Relaxed structures: Cmcm HfGe2(010) on Pnma SrH2(100)

2 cells of HfGe2(010) on 1 of SrH2(100), with [100] along [010]; the film is strained by +1.4% and −2.4% in the plane and +0.6% along its normal. The learned potential PET-MAD placed the film on the substrate, for up to three pairs of terminations. DFT then relaxed up to 6 Å on each side of the interface, with the rest of the substrate held and the rest of the film rigid, and the same atoms of each slab alone.

The interface (16 Ge, 24 H, 8 Hf and 12 Sr atoms), relaxed in r2SCAN+rVV10:
60
Lattice="3.8313 0 0 0 7.2865 0 0 0 46.08" pbc="T T F"
H 2.877 4.979 6.812
H 2.879 0.625 7.086
Sr 0.965 6.364 7.682
Sr 2.877 2.851 8.033
H 0.959 4.082 8.624
H 0.962 1.266 9.27
H 2.877 5.961 9.654
H 2.876 3.109 10.439
Sr 0.961 4.469 11.009
Sr 2.876 0.79 11.1
H 0.96 6.769 11.746
H 0.958 2.345 12.473
H 2.874 4.941 12.81
H 2.874 0.518 13.562
Sr 0.958 6.466 14.155
Sr 2.874 2.823 14.288
H 0.958 4.161 14.88
H 0.958 1.298 15.632
H 2.874 5.988 15.97
H 2.874 3.125 16.722
Sr 0.958 4.463 17.314
Sr 2.874 0.82 17.447
H 0.958 6.769 18.04
H 0.958 2.345 18.791
H 2.874 4.941 19.129
H 2.874 0.519 19.87
Sr 0.958 6.491 20.475
Sr 2.874 2.818 20.583
H 0.959 4.179 21.126
H 0.96 1.27 22.023
H 2.877 6.044 22.374
H 2.876 3.159 22.949
Sr 0.961 4.459 23.555
Sr 2.877 0.91 23.914
H 0.963 6.669 24.725
H 0.962 2.333 24.802
Ge 2.878 4.496 26.36
Hf 0.963 2.713 26.744
Hf 0.963 6.285 26.699
Ge 2.879 0.852 27.06
Ge 2.879 2.739 28.835
Ge 2.879 6.231 28.807
Hf 0.963 0.84 29.655
Hf 0.963 4.491 29.679
Ge 2.88 0.842 31.804
Ge 0.962 2.663 31.828
Ge 2.88 4.485 31.804
Ge 0.962 6.307 31.828
Hf 2.878 2.664 33.976
Hf 2.878 6.307 33.976
Ge 0.963 0.843 34.681
Ge 0.963 4.486 34.681
Ge 0.957 2.661 36.584
Ge 0.957 6.304 36.584
Hf 2.872 0.839 36.945
Hf 2.872 4.482 36.945
Ge 2.868 2.663 39.235
Ge 2.868 6.307 39.235
Ge 0.95 0.839 39.267
Ge 0.95 4.482 39.267

The strained slab of Cmcm HfGe2(010) alone (16 Ge and 8 Hf atoms), relaxed in r2SCAN+rVV10:
24
Lattice="3.8313 0 0 0 7.2865 0 0 0 25.6" pbc="T T F"
Ge 2.882 0.847 6.333
Ge 2.882 4.491 6.333
Hf 0.967 2.669 6.558
Hf 0.967 6.312 6.558
Ge 2.883 2.67 8.582
Ge 2.883 6.313 8.582
Hf 0.967 0.849 9.45
Hf 0.967 4.492 9.45
Ge 2.884 0.848 11.586
Ge 0.966 2.67 11.61
Ge 2.884 4.492 11.586
Ge 0.966 6.313 11.61
Hf 2.882 2.671 13.758
Hf 2.882 6.314 13.758
Ge 0.966 0.85 14.463
Ge 0.966 4.493 14.463
Ge 0.961 2.668 16.365
Ge 0.961 6.311 16.365
Hf 2.876 0.846 16.727
Hf 2.876 4.489 16.727
Ge 0.954 0.846 19.048
Ge 2.872 2.67 19.017
Ge 0.954 4.489 19.048
Ge 2.872 6.313 19.017

The interface (16 Ge, 24 H, 8 Hf and 12 Sr atoms), relaxed in r2SCAN+rVV10:
60
Lattice="3.8313 0 0 0 7.2865 0 0 0 46.08" pbc="T T F"
H 2.877 4.979 6.921
H 2.879 0.625 7.196
Sr 0.965 6.364 7.791
Sr 2.877 2.851 8.143
H 0.959 4.082 8.733
H 0.962 1.266 9.379
H 2.877 5.961 9.763
H 2.876 3.109 10.548
Sr 0.961 4.469 11.118
Sr 2.876 0.79 11.21
H 0.96 6.769 11.855
H 0.958 2.345 12.582
H 2.874 4.941 12.92
H 2.874 0.518 13.671
Sr 0.958 6.466 14.264
Sr 2.874 2.823 14.397
H 0.958 4.161 14.989
H 0.958 1.298 15.741
H 2.874 5.988 16.079
H 2.874 3.125 16.831
Sr 0.958 4.463 17.423
Sr 2.874 0.82 17.556
H 0.958 6.769 18.149
H 0.958 2.345 18.901
H 2.874 4.941 19.239
H 2.877 0.519 20.01
Sr 0.961 6.441 20.592
Sr 2.878 2.846 20.68
H 0.962 4.137 21.277
H 0.964 1.383 21.944
H 2.879 5.805 22.272
H 2.882 3.062 23.165
Sr 2.881 0.694 23.614
Sr 0.967 4.43 23.69
H 0.965 6.73 23.724
H 0.975 2.16 25.1
Ge 2.892 4.266 26.505
Ge 2.893 0.428 26.734
Ge 0.978 2.342 26.698
Ge 0.977 5.989 26.919
Hf 2.893 2.351 28.869
Hf 2.893 5.99 29.033
Ge 0.978 4.144 29.635
Ge 0.978 0.555 29.671
Ge 0.978 2.347 31.45
Ge 0.978 5.991 31.45
Hf 2.893 0.526 32.159
Hf 2.893 4.169 32.159
Ge 0.978 0.524 34.306
Ge 2.891 2.346 34.33
Ge 0.978 4.168 34.306
Ge 2.891 5.989 34.33
Hf 0.977 2.345 36.447
Hf 0.977 5.988 36.447
Ge 2.892 0.524 37.239
Ge 2.892 4.167 37.239
Hf 0.976 0.521 39.2
Hf 0.976 4.164 39.2
Ge 2.893 2.342 39.36
Ge 2.893 5.986 39.36

The strained slab of Cmcm HfGe2(010) alone (16 Ge and 8 Hf atoms), relaxed in r2SCAN+rVV10:
24
Lattice="3.8313 0 0 0 7.2865 0 0 0 25.6" pbc="T T F"
Ge 2.915 0.489 6.328
Ge 2.915 4.132 6.328
Ge 1 2.309 6.545
Ge 1 5.955 6.545
Hf 2.916 2.31 8.841
Hf 2.916 5.953 8.841
Ge 1 0.488 9.246
Ge 1 4.132 9.246
Ge 1.002 2.31 11.142
Ge 1.002 5.954 11.142
Hf 2.916 0.489 11.851
Hf 2.916 4.132 11.851
Ge 1.001 0.487 13.998
Ge 2.914 2.309 14.022
Ge 1.001 4.131 13.998
Ge 2.914 5.952 14.022
Hf 1.001 2.308 16.139
Hf 1.001 5.951 16.139
Ge 2.915 0.487 16.931
Ge 2.915 4.13 16.931
Hf 1 0.484 18.891
Hf 1 4.127 18.891
Ge 2.917 2.305 19.051
Ge 2.917 5.949 19.051
